Relaxed structures from a DFT study of the reaction Sn (adatom) + Si (top layer) → Sn (top layer) + Si (adatom) (incorporation of an adatom) on clean Si(001)-2×1

They can include metastable forms and reference structures, such as a clean host or a free molecule. Learned potentials proposed many of the starting structures, and made any amorphous part.

A slab (H32Si112Sn), relaxed in r2SCAN+rVV10 with the first 64 atoms held:
145
Lattice="15.3748 0 0 0 15.3748 0 0 0 25" pbc="T T F"
H 1.922 0.789 6
H 5.766 0.789 6
H 9.609 0.789 6
H 13.453 0.789 6
H 1.922 3.055 6
H 5.766 3.055 6
H 9.609 3.055 6
H 13.453 3.055 6
H 1.922 4.633 6
H 5.766 4.633 6
H 9.609 4.633 6
H 13.453 4.633 6
H 1.922 6.899 6
H 5.766 6.899 6
H 9.609 6.899 6
H 13.453 6.899 6
H 1.922 8.476 6
H 5.766 8.476 6
H 9.609 8.476 6
H 13.453 8.476 6
H 1.922 10.742 6
H 5.766 10.742 6
H 9.609 10.742 6
H 13.453 10.742 6
H 1.922 12.32 6
H 5.766 12.32 6
H 9.609 12.32 6
H 13.453 12.32 6
H 1.922 14.586 6
H 5.766 14.586 6
H 9.609 14.586 6
H 13.453 14.586 6
Si 1.922 1.922 6.968
Si 5.766 1.922 6.968
Si 9.609 1.922 6.968
Si 13.453 1.922 6.968
Si 1.922 5.766 6.968
Si 5.766 5.766 6.968
Si 9.609 5.766 6.968
Si 13.453 5.766 6.968
Si 1.922 9.609 6.968
Si 5.766 9.609 6.968
Si 9.609 9.609 6.968
Si 13.453 9.609 6.968
Si 1.922 13.453 6.968
Si 5.766 13.453 6.968
Si 9.609 13.453 6.968
Si 13.453 13.453 6.968
Si 0 1.922 8.327
Si 3.844 1.922 8.327
Si 7.687 1.922 8.327
Si 11.531 1.922 8.327
Si 0 5.766 8.327
Si 3.844 5.766 8.327
Si 7.687 5.766 8.327
Si 11.531 5.766 8.327
Si 0 9.609 8.327
Si 3.844 9.609 8.327
Si 7.687 9.609 8.327
Si 11.531 9.609 8.327
Si 0 13.453 8.327
Si 3.844 13.453 8.327
Si 7.687 13.453 8.327
Si 11.531 13.453 8.327
Si 3.86 0.001 9.685
Si 7.62 0 9.679
Si 15.311 0.001 9.681
Si 3.909 3.841 9.679
Si 7.67 3.847 9.689
Si 11.578 3.845 9.69
Si 15.363 3.84 9.68
Si 3.866 7.69 9.679
Si 7.637 7.685 9.693
Si 11.544 7.686 9.689
Si 15.325 7.692 9.669
Si 3.901 11.537 9.671
Si 7.681 11.526 9.699
Si 11.58 11.527 9.695
Si 15.356 11.533 9.684
Si 11.551 15.371 9.678
Si 1.889 0.002 10.94
Si 1.956 3.842 10.938
Si 1.899 7.691 10.933
Si 1.952 11.535 10.937
Si 9.582 15.356 10.924
Si 9.628 3.853 10.97
Si 9.59 7.657 10.975
Si 9.642 11.485 10.996
Si 5.735 0.01 11.142
Si 13.423 -0.001 11.137
Si 5.789 3.849 11.14
Si 13.482 3.836 11.124
Si 5.738 7.702 11.133
Si 13.443 7.707 11.109
Si 13.478 11.54 11.138
Si 5.781 11.551 11.122
Si 9.574 1.902 12.245
Si 1.922 1.923 12.269
Si 1.933 5.769 12.257
Si 9.585 5.757 12.336
Si 9.587 9.545 12.347
Si 1.92 9.612 12.26
Si 9.589 13.444 12.281
Si 1.915 13.456 12.266
Si 13.458 1.921 12.545
Si 5.759 5.779 12.531
Si 13.513 5.78 12.482
Si 5.743 9.642 12.517
Si 13.467 9.615 12.534
Si 5.758 13.463 12.545
Si 5.776 1.927 12.557
Si 13.447 13.459 12.552
Si 11.527 5.74 13.745
Si 0.106 1.813 13.807
Si 7.824 1.794 13.795
Si 11.398 1.937 13.763
Si 3.742 2.034 13.804
Si 3.743 5.667 13.791
Si 7.751 5.802 13.816
Si 0.124 5.881 13.787
Si 0.11 9.504 13.794
Si 7.718 9.556 13.813
Si 3.734 9.731 13.792
Si 11.469 9.679 13.828
Si 3.731 13.356 13.799
Si 11.417 13.352 13.808
Si 0.101 13.564 13.805
Si 7.769 13.592 13.821
Si 2.849 0.009 14.539
Si 0.991 3.847 14.529
Si 2.861 7.697 14.527
Si 0.988 11.535 14.533
Si 8.636 11.556 14.479
Si 10.465 15.338 14.567
Si 10.659 7.68 14.666
Si 8.281 3.805 14.908
Si 10.89 3.878 15.009
Si 10.857 11.52 15.215
Si 0.624 0.001 15.268
Si 8.249 0.009 15.308
Si 3.214 3.855 15.253
Si 0.633 7.692 15.254
Si 3.211 11.539 15.257
Sn 8.201 7.665 15.721
Si 9.479 4.835 16.564
